Relaxed point defects in CsAuSe2 (P4/mbm)

Each is one defect in a periodic cell, named by the atoms that it adds and removes. Nearby atoms may have rearranged, and its site needn't be the most stable one. Unless it was free, the lattice is the bulk crystal's, which may come from another functional.

One Se vacancy (Au12Cs12Se23, charge +2), relaxed in r2SCAN:
47
Lattice="-8.3711 -8.3711 0 8.3711 -8.3711 0 0 -8.3711 11.2762" pbc="T T T"
Au -0.064 -12.631 0.039
Au -4.17 -8.358 0.003
Cs -4.12 -4.217 0.01
Au 0.002 -4.164 0
Cs 4.151 -4.189 0.012
Cs -0.011 -0.032 0.007
Se -1.171 -13.772 1.875
Se 5.29 -9.57 1.877
Se -3.025 -9.524 1.885
Se -5.353 -7.212 1.873
Se 2.997 -7.25 1.882
Se -1.141 -5.334 1.878
Se 1.161 -3.022 1.88
Cs -4.207 -12.551 3.739
Au -0.095 -12.623 3.723
Cs -0.012 -16.779 3.758
Cs 4.265 -12.584 3.767
Au 4.175 -8.389 3.761
Au -4.173 -8.344 3.756
Cs -0.012 -8.317 3.757
Au 0.025 -4.187 3.757
Se 1.12 -11.456 5.526
Se -5.303 -15.568 5.642
Se 3.04 -15.562 5.633
Se -7.187 -11.412 5.643
Se -3.026 -9.504 5.634
Se 5.346 -9.536 5.64
Se -1.166 -13.675 5.688
Se -1.118 -5.341 5.651
Au 0.026 -20.925 7.516
Cs 0.036 -16.798 7.51
Au -4.165 -16.736 7.522
Au 4.194 -16.714 7.514
Cs -4.233 -12.511 7.513
Au -0.005 -12.52 7.521
Cs 4.136 -12.518 7.52
Cs 0.039 -8.42 7.519
Se -1.155 -22.053 9.354
Se -3.024 -17.898 9.405
Se 5.328 -17.888 9.395
Se -5.326 -15.579 9.398
Se 3.042 -15.556 9.396
Se -1.162 -13.67 9.38
Se 1.156 -11.38 9.395
Se 1.146 -19.838 9.507
Au 4.164 -16.751 11.275
Cs -0.021 -16.668 11.265

One Se vacancy (Au12Cs12Se23, charge -2), relaxed in r2SCAN:
47
Lattice="-8.3711 -8.3711 0 8.3711 -8.3711 0 0 -8.3711 11.2762" pbc="T T T"
Cs -3.968 -12.626 0.002
Au 4.144 -8.405 0.007
Au 0.016 -4.161 0.043
Se -0.874 -13.443 1.865
Se 5.31 -9.58 1.88
Se -3.025 -9.531 1.884
Se -5.353 -7.207 1.881
Se 2.974 -7.24 1.883
Se -1.175 -5.361 1.876
Se 1.246 -2.946 1.873
Au 0.032 -4.167 3.703
Cs -0.071 -16.513 3.778
Cs -3.952 -12.623 3.778
Cs 4.126 -12.574 3.782
Au 0.169 -12.396 3.783
Au -4.19 -8.369 3.767
Cs -0.022 -8.442 3.766
Au 4.147 -8.409 3.756
Se 3.016 -15.582 5.648
Se -7.174 -11.372 5.579
Se 5.324 -9.561 5.627
Se 2.993 -7.236 5.625
Se -1.156 -5.357 5.554
Se -3.036 -9.532 5.654
Se 1.161 -11.395 5.756
Se -1.405 -13.956 6.064
Au -0.01 -20.944 7.437
Au -4.197 -16.754 7.507
Cs 0.007 -16.827 7.511
Au 4.171 -16.747 7.533
Cs 4.11 -12.55 7.522
Cs -4.268 -12.547 7.528
Cs 0.004 -8.446 7.519
Au -0.026 -12.579 7.59
Se 6.997 -13.934 8.991
Se 1.182 -19.753 9.265
Se -3.037 -17.911 9.394
Se 5.317 -17.93 9.415
Se -5.36 -15.595 9.388
Se 2.989 -15.601 9.413
Se 1.182 -11.369 9.441
Se -1.182 -13.72 9.471
Au 0.175 -20.769 11.225
Cs -0.067 -24.916 11.26
Cs 4.113 -20.956 11.27
Cs -0.027 -16.807 11.263
Au -4.194 -16.746 11.274

One Se vacancy (Au12Cs12Se23, charge -1, atomic moments summing to 0.7 μB), relaxed in r2SCAN:
47
Lattice="-8.3711 -8.3711 0 8.3711 -8.3711 0 0 -8.3711 11.2762" pbc="T T T"
Cs -4.078 -12.599 0
Cs 4.138 -12.585 0
Au -4.188 -8.372 -0.001
Au 4.151 -8.399 0.003
Au 0.01 -4.166 0.026
Se -0.989 -13.547 1.867
Se 5.3 -9.584 1.879
Se -3.025 -9.531 1.884
Se 2.97 -7.253 1.881
Se -5.351 -7.208 1.879
Se -1.167 -5.353 1.879
Se 1.207 -2.981 1.877
Au 0.023 -4.175 3.73
Cs -0.043 -16.631 3.76
Cs -4.067 -12.601 3.768
Cs 4.158 -12.577 3.774
Au 0.032 -12.51 3.82
Au -4.187 -8.367 3.764
Cs -0.022 -8.417 3.766
Au 4.152 -8.405 3.758
Se 3.018 -15.582 5.643
Se -7.181 -11.38 5.605
Se -3.034 -9.531 5.648
Se 5.338 -9.545 5.633
Se 3.01 -7.225 5.631
Se -1.143 -5.352 5.599
Se 1.179 -11.373 5.696
Se -1.26 -13.822 5.852
Au 0.012 -20.923 7.486
Au -4.192 -16.752 7.512
Cs 0.011 -16.791 7.503
Au 4.174 -16.744 7.526
Cs -4.227 -12.55 7.502
Au 0.004 -12.554 7.547
Cs 4.145 -12.547 7.537
Cs 0.004 -8.41 7.532
Se -1.263 -22.183 9.182
Se 1.198 -19.737 9.331
Se -3.031 -17.907 9.397
Se 5.33 -17.915 9.406
Se -5.354 -15.593 9.391
Se 3.006 -15.588 9.405
Se -1.169 -13.706 9.434
Se 1.178 -11.375 9.426
Au 0.06 -20.884 11.206
Cs -0.046 -25.006 11.272
Cs -0.027 -16.777 11.264

One Cs vacancy (Au12Cs11Se24, charge -1), relaxed in r2SCAN:
47
Lattice="-8.3711 -8.3711 0 8.3711 -8.3711 0 0 -8.3711 11.2762" pbc="T T T"
Se -1.168 -13.59 1.849
Se 5.234 -9.535 1.848
Se 1.199 -11.332 1.894
Se -2.955 -9.567 1.895
Se -5.209 -7.194 1.853
Se 2.961 -7.183 1.888
Se -1.19 -5.411 1.893
Se 1.176 -3.151 1.855
Cs 0.012 -16.741 3.216
Cs -4.182 -12.567 3.756
Cs 4.195 -12.551 3.755
Au 0.006 -12.495 3.752
Au -4.119 -8.374 3.753
Au 4.129 -8.37 3.75
Au 0.004 -4.248 3.754
Cs 0 -8.376 3.925
Se 3.031 -15.571 5.582
Se -1.165 -13.712 5.584
Se -7.203 -11.392 5.587
Se 5.356 -9.53 5.584
Se -5.35 -15.587 5.672
Se 7.208 -13.718 5.674
Se 1.172 -11.398 5.676
Se -3.027 -9.547 5.675
Cs 0.005 -16.74 7.332
Au 0.007 -20.867 7.507
Au -4.124 -16.748 7.507
Au 4.123 -16.745 7.504
Cs -4.188 -12.57 7.507
Au 0.004 -12.619 7.508
Cs 4.19 -12.554 7.508
Cs -0.008 -8.377 8.038
Se -1.169 -21.961 9.406
Se 1.198 -19.701 9.368
Se -2.959 -17.937 9.369
Se 5.213 -17.926 9.404
Se -5.229 -15.583 9.409
Se 2.961 -15.55 9.363
Se -1.193 -13.776 9.367
Se 1.177 -11.521 9.412
Au 0.02 -20.82 11.268
Au -4.074 -16.758 11.27
Cs 0.002 -16.743 11.269
Au 4.079 -16.732 11.264
Au -0.01 -12.664 11.27
Cs -4.182 -12.561 11.264
Cs 4.191 -12.561 11.263

One Au vacancy (Au11Cs12Se24, charge -3), relaxed in r2SCAN:
47
Lattice="-8.3711 -8.3711 0 8.3711 -8.3711 0 0 -8.3711 11.2762" pbc="T T T"
Cs -0.092 -16.343 0.002
Cs -3.796 -12.648 0.009
Cs 0.091 -8.769 0.002
Au -4.186 -8.37 0.001
Au 4.185 -8.37 0.001
Au -0.001 -4.184 0
Se -1.217 -5.371 1.813
Se 1.19 -2.964 1.807
Se -3.025 -9.525 1.891
Se 5.356 -9.539 1.867
Se -5.346 -7.203 1.882
Se 3.018 -7.206 1.87
Se -1.302 -13.845 2.246
Se 1.291 -11.263 2.238
Au 4.189 -8.373 3.746
Au 0 -4.174 3.666
Cs -0.002 -16.765 3.767
Cs -4.221 -12.551 3.761
Cs 4.206 -12.552 3.76
Au -4.188 -8.363 3.769
Cs -0.001 -8.343 3.754
Au -0.004 -12.55 3.889
Se -7.186 -11.375 5.549
Se -1.173 -5.365 5.54
Se 3.018 -15.574 5.647
Se -3.026 -9.527 5.648
Se 5.352 -9.536 5.632
Se 3.025 -7.211 5.63
Se -1.188 -13.733 5.726
Se 1.173 -11.375 5.737
Au 0.004 -20.93 7.387
Au -4.184 -16.746 7.51
Cs 0.001 -16.715 7.509
Au 4.181 -16.737 7.533
Cs -4.151 -12.559 7.514
Cs 4.164 -12.559 7.515
Cs -0.001 -8.396 7.522
Au -0.001 -12.566 7.61
Se 1.302 -19.634 9.03
Se 7.082 -13.846 9.04
Se -3.027 -17.907 9.396
Se 5.352 -17.905 9.408
Se -5.348 -15.585 9.388
Se 3.014 -15.571 9.411
Se -1.192 -13.776 9.469
Se 1.215 -11.369 9.463
Cs 3.796 -20.833 11.271

One interstitial Se atom (Au12Cs12Se25, charge -2), relaxed in r2SCAN:
49
Lattice="-8.3711 -8.3711 0 8.3711 -8.3711 0 0 -8.3711 11.2762" pbc="T T T"
Cs 4.09 -12.464 -0.001
Cs 0.408 -8.692 0.002
Au 4.243 -8.368 0.001
Cs -0.034 -0.042 0
Se -0.971 -5.224 1.752
Se -1.23 -13.801 1.904
Se 1.197 -11.529 1.862
Se -3.178 -9.642 1.884
Se 5.364 -9.562 1.892
Se -5.491 -7.289 1.899
Se 3.082 -7.202 1.885
Se 1.281 -2.866 2.015
Cs 4.306 -12.668 3.705
Au -0.003 -12.591 3.736
Cs -0.137 -8.269 3.655
Cs -4.225 -12.596 3.821
Au -4.294 -8.446 3.757
Au 4.187 -8.403 3.767
Cs -0.062 -16.768 3.851
Au 0.136 -4.026 3.893
Se 1.323 -11.209 5.311
Se 7.231 -13.678 5.628
Se -3.057 -9.572 5.616
Se 2.981 -7.238 5.615
Se 2.983 -15.615 5.651
Se -1.135 -13.66 5.656
Se 5.309 -9.581 5.66
Se 1.335 -19.609 5.945
Au 0.144 -12.368 7.382
Cs -0.067 -8.399 7.426
Au -0.001 -20.967 7.537
Au -4.3 -16.819 7.51
Au 4.185 -16.774 7.507
Cs 4.119 -12.601 7.459
Cs -0.13 -16.649 7.621
Cs -4.078 -12.671 7.571
Se 1.282 -11.221 9.276
Se -1.242 -22.161 9.368
Se 1.182 -19.888 9.414
Se -3.184 -18.021 9.38
Se 5.363 -17.929 9.387
Se -5.499 -15.66 9.362
Se 3.077 -15.579 9.391
Se -0.971 -13.58 9.508
Au -0.026 -21.044 11.275
Au -4.382 -16.871 11.27
Se -2.183 -15.049 11.259
Cs 4.126 -12.569 11.275
Au 0.236 -12.302 11.275

One interstitial Se atom (Au12Cs12Se25, charge -1, atomic moments summing to 0.7 μB), relaxed in r2SCAN:
49
Lattice="-8.3711 -8.3711 0 8.3711 -8.3711 0 0 -8.3711 11.2762" pbc="T T T"
Cs 0.437 -8.733 0.004
Au 4.241 -8.365 0.001
Cs 4.132 -4.196 0.003
Se -1.006 -5.148 1.741
Se -1.209 -13.79 1.891
Se 1.2 -11.541 1.868
Se -3.158 -9.621 1.88
Se 5.356 -9.561 1.893
Se -5.475 -7.271 1.897
Se 3.081 -7.201 1.887
Se 1.302 -2.859 2.03
Cs -0.129 -8.275 3.644
Cs 4.265 -12.663 3.73
Au -0.001 -12.604 3.746
Cs -0.061 -16.769 3.836
Cs -4.184 -12.604 3.803
Au -4.285 -8.435 3.756
Au 4.181 -8.404 3.767
Au 0.133 -4.077 3.861
Se 1.268 -11.276 5.416
Se -3.07 -9.576 5.616
Se 2.976 -7.246 5.618
Se -1.146 -5.327 5.611
Se 2.972 -15.624 5.65
Se -1.138 -13.689 5.662
Se 5.298 -9.587 5.658
Se 1.287 -19.675 5.857
Au 0.133 -12.431 7.412
Cs -0.067 -8.382 7.443
Au 0 -20.987 7.526
Au -4.288 -16.81 7.512
Au 4.177 -16.776 7.507
Cs 4.165 -12.61 7.472
Cs -0.13 -16.653 7.627
Cs -4.111 -12.65 7.556
Se 1.292 -11.21 9.252
Se -1.221 -22.155 9.382
Se 1.186 -19.904 9.401
Se -3.167 -18.004 9.387
Se 5.355 -17.929 9.386
Se -5.479 -15.642 9.364
Se 3.075 -15.578 9.39
Se -1.026 -13.495 9.52
Au -0.011 -21.042 11.274
Cs 4.092 -20.833 11.274
Au -4.349 -16.834 11.27
Cs 8.339 -16.767 11.275
Se -2.168 -15.081 11.259
Au 0.222 -12.217 11.273

One interstitial Cs atom (Au12Cs13Se24, charge +1), loosely relaxed in r2SCAN:
49
Lattice="-8.3711 -8.3711 0 8.3711 -8.3711 0 0 -8.3711 11.2762" pbc="T T T"
Au 0.047 -12.561 0.015
Cs 4.024 -12.192 0.021
Au -4.717 -8.952 0.022
Cs 0.434 -8.628 0.013
Au 4.223 -8.373 0.027
Cs 8.178 -8.337 0.022
Cs -2.565 -6.844 0.015
Cs 4.227 -4.419 0.029
Au 0.214 -3.976 0.015
Se -1.116 -13.688 1.916
Se 1.22 -11.409 1.899
Se -3.247 -9.82 1.886
Se 5.339 -9.554 1.935
Se -5.575 -7.475 1.88
Se 3.046 -7.256 1.936
Se 1.369 -2.817 1.912
Se -0.907 -5.049 1.979
Cs -0.137 -16.709 3.833
Cs -4.159 -12.725 3.832
Cs 4.22 -12.692 3.761
Au 0.074 -12.512 3.779
Au -4.324 -8.557 3.752
Au 4.158 -8.443 3.824
Cs -0.103 -8.34 3.753
Au 0.227 -3.953 3.835
Se 1.323 -11.249 5.531
Se 2.98 -15.68 5.621
Se -3.073 -9.615 5.628
Se -1.02 -5.214 5.59
Se -1.018 -13.592 5.712
Se 5.298 -9.625 5.699
Se 2.982 -7.307 5.701
Se 1.333 -19.629 5.777
Au 0.078 -20.884 7.528
Au 4.16 -16.809 7.503
Cs 4.225 -12.727 7.486
Au 0.235 -12.336 7.47
Cs -0.127 -8.345 7.481
Au -4.322 -16.932 7.57
Cs -0.087 -16.723 7.565
Cs -4.129 -12.683 7.562
Se -0.87 -13.459 9.326
Se -1.113 -22.061 9.388
Se 1.222 -19.78 9.409
Se -3.244 -18.194 9.438
Se 5.348 -17.912 9.395
Se -5.572 -15.843 9.436
Se 3.047 -15.625 9.39
Se 1.378 -11.202 9.394

One interstitial Au atom (Au13Cs12Se24, charge +3), relaxed in r2SCAN:
49
Lattice="-8.3711 -8.3711 0 8.3711 -8.3711 0 0 -8.3711 11.2762" pbc="T T T"
Au -0.106 -12.827 0.003
Cs 3.935 -12.283 0.012
Au 4.347 -8.234 -0.001
Au -4.556 -8.068 -0.001
Au -1.904 -7.08 0.003
Se -2.856 -8.87 1.67
Se -1.465 -5.209 1.688
Se 2.769 -15.304 1.939
Se -1.269 -13.969 1.895
Se 5.365 -9.447 1.937
Se 3.192 -7.06 1.887
Se 1.219 -3.202 1.914
Se 0.974 -11.683 1.955
Cs 0.218 -8.503 3.725
Au -4.111 -7.989 3.68
Au -0.024 -4.499 3.679
Cs 0.04 -16.952 3.774
Au -0.116 -12.87 3.815
Cs -4.039 -12.459 3.768
Cs 4.127 -12.337 3.801
Au 4.257 -8.221 3.811
Se -2.967 -9.301 5.483
Se -1.242 -5.63 5.528
Se 3.029 -15.504 5.628
Se -5.356 -15.443 5.647
Se -7.334 -11.75 5.573
Se -1.206 -14.029 5.749
Se 1.033 -11.721 5.698
Se -3.009 -17.656 5.793
Au -0.105 -21.258 7.463
Cs 0.21 -16.956 7.525
Au 4.281 -16.629 7.466
Cs 4.326 -12.481 7.499
Cs -4.19 -12.325 7.452
Cs 0.066 -8.57 7.504
Au -4.137 -16.337 7.592
Au 0.025 -12.898 7.589
Se 1.026 -20.104 9.33
Se -5.605 -15.278 9.348
Se -1.269 -22.342 9.382
Se 5.389 -17.828 9.361
Se 3.195 -15.456 9.367
Se 1.252 -11.597 9.368
Se -2.882 -17.23 9.589
Se -1.417 -13.625 9.572
Cs -4.066 -20.809 11.266
Cs 0.852 -17.283 11.262
Au -0.025 -12.511 11.274
Cs -0.005 -8.536 11.272

One interstitial Au atom (Au13Cs12Se24, charge +1), relaxed in r2SCAN:
49
Lattice="-8.3711 -8.3711 0 8.3711 -8.3711 0 0 -8.3711 11.2762" pbc="T T T"
Cs -4.118 -12.586 0.004
Se -1.161 -13.76 1.876
Se 1.138 -11.461 1.883
Se 5.351 -9.58 1.882
Se -2.986 -9.436 1.88
Se -5.477 -7.211 1.876
Se 3.123 -7.191 1.88
Au -2.124 -7.123 1.874
Se -1.393 -4.845 1.874
Se 1.259 -2.994 1.878
Cs -0.024 -16.791 3.762
Cs -4.122 -12.581 3.757
Au -0.002 -12.618 3.771
Cs 4.058 -12.557 3.803
Cs 0.303 -8.497 3.847
Au -4.272 -8.367 3.772
Au 4.249 -8.373 3.765
Au 0.054 -4.141 3.769
Se -5.265 -15.563 5.644
Se -3.035 -9.512 5.602
Se -1.113 -5.376 5.579
Se 2.982 -15.607 5.664
Se -1.144 -13.781 5.656
Se -7.119 -11.477 5.662
Se 1.161 -11.471 5.664
Se 5.361 -9.563 5.654
Au 0.037 -21.013 7.498
Au -4.163 -16.754 7.522
Cs -0.002 -16.803 7.514
Au 4.205 -16.754 7.513
Cs -4.088 -12.578 7.528
Au 0.038 -12.643 7.536
Cs 4.276 -12.577 7.507
Cs 0 -8.425 7.522
Se -1.143 -22.15 9.377
Se 1.189 -19.866 9.373
Se -3.035 -17.886 9.435
Se 5.365 -17.924 9.385
Se -5.378 -15.595 9.368
Se 3.103 -15.564 9.39
Se 1.264 -11.489 9.376
Se -1.1 -13.767 9.451
Cs 4.071 -20.9 11.241
Cs 0.304 -16.894 11.186
Au 0.007 -20.993 11.264
Au -4.269 -16.736 11.26
Au 4.248 -16.743 11.272
Au 0.061 -12.522 11.263
Cs -0.015 -8.42 11.273

One interstitial Au atom (Au13Cs12Se24, charge +2, atomic moments summing to 0.7 μB), relaxed in r2SCAN:
49
Lattice="-8.3711 -8.3711 0 8.3711 -8.3711 0 0 -8.3711 11.2762" pbc="T T T"
Au -0.084 -12.806 0.004
Cs 4.029 -12.363 0.007
Au -1.91 -7.185 0.003
Au 0.014 -4.152 0.002
Se -2.959 -9.019 1.708
Se -1.347 -5.281 1.72
Se 2.776 -15.342 1.942
Se -1.264 -13.942 1.891
Se 1.028 -11.675 1.944
Se 5.366 -9.462 1.916
Se 3.199 -7.042 1.883
Se 1.215 -3.145 1.92
Cs 0.145 -8.437 3.692
Au -4.17 -8.069 3.703
Au -0.002 -4.413 3.717
Cs 0.028 -16.921 3.794
Au -0.098 -12.834 3.805
Cs -4.06 -12.434 3.776
Cs 4.173 -12.387 3.786
Au 4.256 -8.237 3.791
Se -3.001 -9.337 5.515
Se 3.018 -15.483 5.648
Se -5.357 -15.448 5.617
Se -7.283 -11.665 5.624
Se -1.238 -5.557 5.55
Se -1.216 -13.969 5.728
Se 1.062 -11.655 5.663
Se -3.025 -17.71 5.755
Au -0.086 -21.203 7.478
Au 4.264 -16.625 7.48
Cs -4.155 -12.381 7.469
Cs 4.299 -12.446 7.503
Cs 0.039 -8.532 7.48
Cs 0.138 -16.882 7.563
Au -4.192 -16.44 7.561
Au 0.017 -12.821 7.563
Se 1.07 -20.08 9.348
Se -5.599 -15.332 9.328
Se -1.265 -22.304 9.384
Se 5.379 -17.832 9.366
Se 3.193 -15.428 9.377
Se 1.225 -11.534 9.356
Se -2.992 -17.403 9.547
Se -1.328 -13.686 9.564
Cs -4.079 -20.769 11.263
Cs 0.857 -17.264 11.268
Au 4.347 -16.595 11.273
Au -4.556 -16.483 11.271
Cs -0.007 -8.516 11.265

Se in place of one Cs atom (Au12Cs11Se25, charge +1), relaxed in r2SCAN:
48
Lattice="-8.3711 -8.3711 0 8.3711 -8.3711 0 0 -8.3711 11.2762" pbc="T T T"
Cs 0.064 -8.403 0.044
Se -0.994 -15.868 0.911
Se 5.678 -9.015 1.707
Se -1.387 -13.686 1.758
Se -5.186 -7.238 1.835
Se 1.034 -3.105 1.809
Se 1.137 -11.512 1.875
Se -2.899 -9.568 1.875
Se 3.035 -7.011 1.874
Se -1.214 -5.439 1.875
Au -0.022 -12.786 3.7
Cs 4.25 -12.547 3.715
Cs -4.276 -12.411 3.749
Au -4.035 -8.355 3.74
Au 4.381 -8.121 3.691
Au -0.023 -4.281 3.733
Cs 0.445 -16.953 3.798
Cs 0.068 -8.422 3.894
Se -2.884 -17.795 5.506
Se -1.2 -13.942 5.549
Se -5.269 -15.612 5.6
Se 3.161 -15.496 5.572
Se 1.076 -11.612 5.569
Se -7.176 -11.526 5.611
Se -1.17 -5.419 5.643
Se -2.965 -9.511 5.686
Cs 4.193 -12.467 7.443
Au -0.011 -20.966 7.484
Cs 0.086 -16.835 7.491
Au -4.058 -16.74 7.464
Au 4.171 -16.699 7.492
Au -0.06 -12.767 7.458
Cs -4.121 -12.572 7.48
Cs -0.006 -8.42 7.967
Se -1.242 -22.048 9.34
Se -2.907 -17.923 9.334
Se 2.953 -15.512 9.326
Se 1.06 -11.575 9.323
Se 1.168 -19.863 9.396
Se 5.185 -17.897 9.415
Se -5.225 -15.656 9.37
Se -1.219 -13.888 9.352
Au -0.054 -20.963 11.216
Au -4.043 -16.785 11.244
Au 4.111 -16.58 11.22
Au -0.083 -12.692 11.228
Cs -4.167 -12.632 11.227
Cs 4.009 -12.397 11.186

Se in place of one Cs atom (Au12Cs11Se25, charge -1), loosely relaxed in r2SCAN:
48
Lattice="-8.3711 -8.3711 0 8.3711 -8.3711 0 0 -8.3711 11.2762" pbc="T T T"
Cs -4.104 -12.47 0.043
Au 0.107 -12.455 0.009
Cs 0.028 -8.455 0.048
Au 0.071 -4.386 0.006
Au -4.04 -8.37 0.066
Au 3.825 -8.105 0.102
Cs -4.052 -4.316 0.077
Se -1.1 -13.565 1.868
Se 1.309 -11.35 1.907
Se 5.073 -9.345 1.852
Se -5.207 -7.17 1.902
Se -1.116 -5.471 1.925
Se 1.211 -3.175 1.862
Se -2.924 -9.512 1.995
Se 2.888 -6.907 2.087
Cs -0.026 -16.785 3.124
Au 0.107 -12.506 3.767
Cs 4.303 -12.439 3.762
Au -4.102 -8.277 3.825
Au 4.094 -8.215 3.832
Au 0.067 -4.275 3.772
Cs -4.068 -12.429 3.853
Cs 0.032 -8.411 3.964
Se -3.013 -17.811 5.604
Se 3.025 -15.367 5.552
Se -1.055 -13.765 5.574
Se -7.125 -11.428 5.601
Se 7.243 -13.716 5.688
Se 1.238 -11.411 5.712
Se -5.325 -15.462 5.789
Se -3.06 -9.374 5.821
Cs 0.05 -16.811 7.307
Au 0.07 -20.886 7.52
Au 3.977 -16.528 7.549
Au 0.11 -12.709 7.521
Cs -3.963 -12.615 7.549
Cs 4.276 -12.45 7.541
Au -4.091 -16.696 7.572
Cs 0.151 -8.232 7.887
Se -1.117 -21.944 9.434
Se 1.309 -19.757 9.369
Se -2.911 -17.895 9.424
Se 2.792 -15.288 9.399
Se -1.019 -13.972 9.369
Se 1.245 -11.58 9.428
Se 4.443 -17.975 9.518
Se -5.198 -15.568 9.49
Se -1.76 -10.352 9.746

Se in place of one Cs atom (Au12Cs11Se25, charge -3), relaxed in r2SCAN:
48
Lattice="-8.3711 -8.3711 0 8.3711 -8.3711 0 0 -8.3711 11.2762" pbc="T T T"
Se -6.622 -9.732 0.016
Au -3.981 -8.327 0.002
Se 0.878 -3.093 1.729
Se -1.263 -13.485 1.781
Se 5.223 -9.473 1.843
Se 1.241 -11.279 1.917
Se -2.872 -9.529 1.924
Se -5.07 -7.084 1.888
Se 2.943 -7.112 1.893
Se -1.267 -5.565 1.976
Cs 0.034 -16.624 3.064
Cs -4.337 -12.455 3.715
Au -0.052 -12.481 3.703
Cs 4.254 -12.5 3.795
Au -4.039 -8.321 3.773
Au 4.126 -8.307 3.75
Au -0.157 -4.406 3.879
Cs 0.032 -8.337 4.016
Se -1.369 -13.857 5.291
Se 3.062 -15.528 5.575
Se -7.275 -11.457 5.597
Se 1.107 -11.443 5.64
Se 5.358 -9.498 5.564
Se -5.341 -15.537 5.689
Se -3.007 -9.527 5.708
Se 6.99 -13.881 5.993
Cs 0.04 -16.714 7.24
Au -0.156 -12.743 7.367
Au -0.06 -20.846 7.546
Au -4.066 -16.689 7.5
Au 4.133 -16.692 7.515
Cs -4.171 -12.52 7.47
Cs 4.013 -12.447 7.545
Cs 0.001 -8.237 8.227
Se -1.288 -13.919 9.245
Se 1.225 -19.635 9.336
Se -2.888 -17.895 9.345
Se 5.207 -17.875 9.424
Se -5.105 -15.477 9.399
Se 2.948 -15.485 9.359
Se -1.289 -21.828 9.465
Se 0.866 -11.466 9.489
Cs -4.32 -20.779 11.266
Au -0.002 -20.7 11.264
Cs 0.015 -16.713 11.262
Au 4.066 -16.659 11.267
Au -0.249 -12.823 11.253
Cs -4.146 -12.527 11.269

Se in place of one Cs atom (Au12Cs11Se25, charge -2, atomic moments summing to 0.7 μB), loosely relaxed in r2SCAN:
48
Lattice="-8.3711 -8.3711 0 8.3711 -8.3711 0 0 -8.3711 11.2762" pbc="T T T"
Cs -4.107 -12.492 0.049
Au 0.111 -12.45 0.021
Au -4.032 -8.37 0.044
Cs 0.045 -8.445 0.047
Au 3.816 -8.096 0.144
Cs -4.064 -4.303 0.076
Se -1.112 -13.576 1.87
Se 1.312 -11.337 1.921
Se 5.098 -9.36 1.868
Se -5.212 -7.173 1.891
Se -1.12 -5.466 1.924
Se 1.199 -3.151 1.855
Se -2.921 -9.519 1.987
Se 2.862 -6.885 2.124
Cs -0.019 -16.764 3.181
Au 0.098 -12.507 3.766
Cs -4.075 -12.42 3.847
Cs 4.306 -12.441 3.765
Au -4.111 -8.28 3.822
Au 4.098 -8.217 3.828
Au 0.066 -4.262 3.771
Cs 0.027 -8.409 3.967
Se 2.969 -15.34 5.488
Se -3.007 -17.82 5.609
Se -1.071 -13.765 5.578
Se -7.121 -11.401 5.588
Se 1.235 -11.414 5.715
Se -1.123 -5.356 5.678
Se -5.329 -15.471 5.799
Se -3.053 -9.394 5.791
Cs 0.066 -16.805 7.329
Au 0.081 -20.879 7.508
Au 3.957 -16.51 7.491
Au 0.113 -12.721 7.527
Cs 4.289 -12.481 7.526
Au -4.085 -16.702 7.586
Cs -3.961 -12.594 7.562
Cs 0.134 -8.261 7.908
Se -1.098 -21.943 9.43
Se 1.329 -19.756 9.375
Se -2.892 -17.923 9.416
Se 2.792 -15.291 9.404
Se -1.022 -13.988 9.374
Se 1.282 -11.598 9.417
Se 4.459 -17.926 9.514
Se -5.208 -15.551 9.483
Se -1.777 -10.413 9.749
Au 0.074 -12.754 11.273

Se in place of one Au atom (Au11Cs12Se25, charge -1), relaxed in r2SCAN:
48
Lattice="-8.3711 -8.3711 0 8.3711 -8.3711 0 0 -8.3711 11.2762" pbc="T T T"
Cs -0.013 -16.581 0.007
Se 0.004 -12.548 0.009
Cs 4.004 -12.538 0.008
Au -4.186 -8.37 -0.001
Au 4.186 -8.367 -0.001
Se -3.028 -9.522 1.888
Se 5.35 -9.534 1.872
Se -5.347 -7.208 1.881
Se 3.023 -7.208 1.873
Se -1.178 -5.351 1.856
Se 1.168 -3.012 1.853
Se -1.233 -13.783 2.022
Se 1.248 -11.306 2.049
Au 0.004 -4.185 3.732
Cs -0.002 -16.764 3.761
Cs -4.216 -12.558 3.766
Cs 4.202 -12.551 3.76
Au -0.01 -12.542 3.794
Au -4.187 -8.362 3.764
Au 4.187 -8.373 3.751
Cs 0.004 -8.343 3.765
Se 3.02 -15.574 5.639
Se -7.192 -11.402 5.613
Se -3.026 -9.524 5.642
Se 5.35 -9.535 5.635
Se 3.024 -7.215 5.633
Se -1.151 -5.359 5.608
Se -1.188 -13.714 5.656
Se 1.144 -11.384 5.672
Au 0.009 -20.936 7.483
Au -4.185 -16.748 7.51
Cs 0 -16.711 7.505
Au 4.183 -16.735 7.523
Cs -4.153 -12.551 7.498
Au -0.015 -12.561 7.542
Cs 4.175 -12.56 7.508
Cs -0.009 -8.387 7.505
Se -1.239 -22.162 9.247
Se 1.253 -19.675 9.219
Se -3.027 -17.903 9.393
Se 5.348 -17.899 9.401
Se -5.346 -15.589 9.385
Se 3.021 -15.573 9.402
Se -1.177 -13.735 9.422
Se 1.168 -11.393 9.412
Cs -4.027 -20.937 11.272
Cs 0.015 -16.914 11.271
Au -0.005 -12.556 11.274
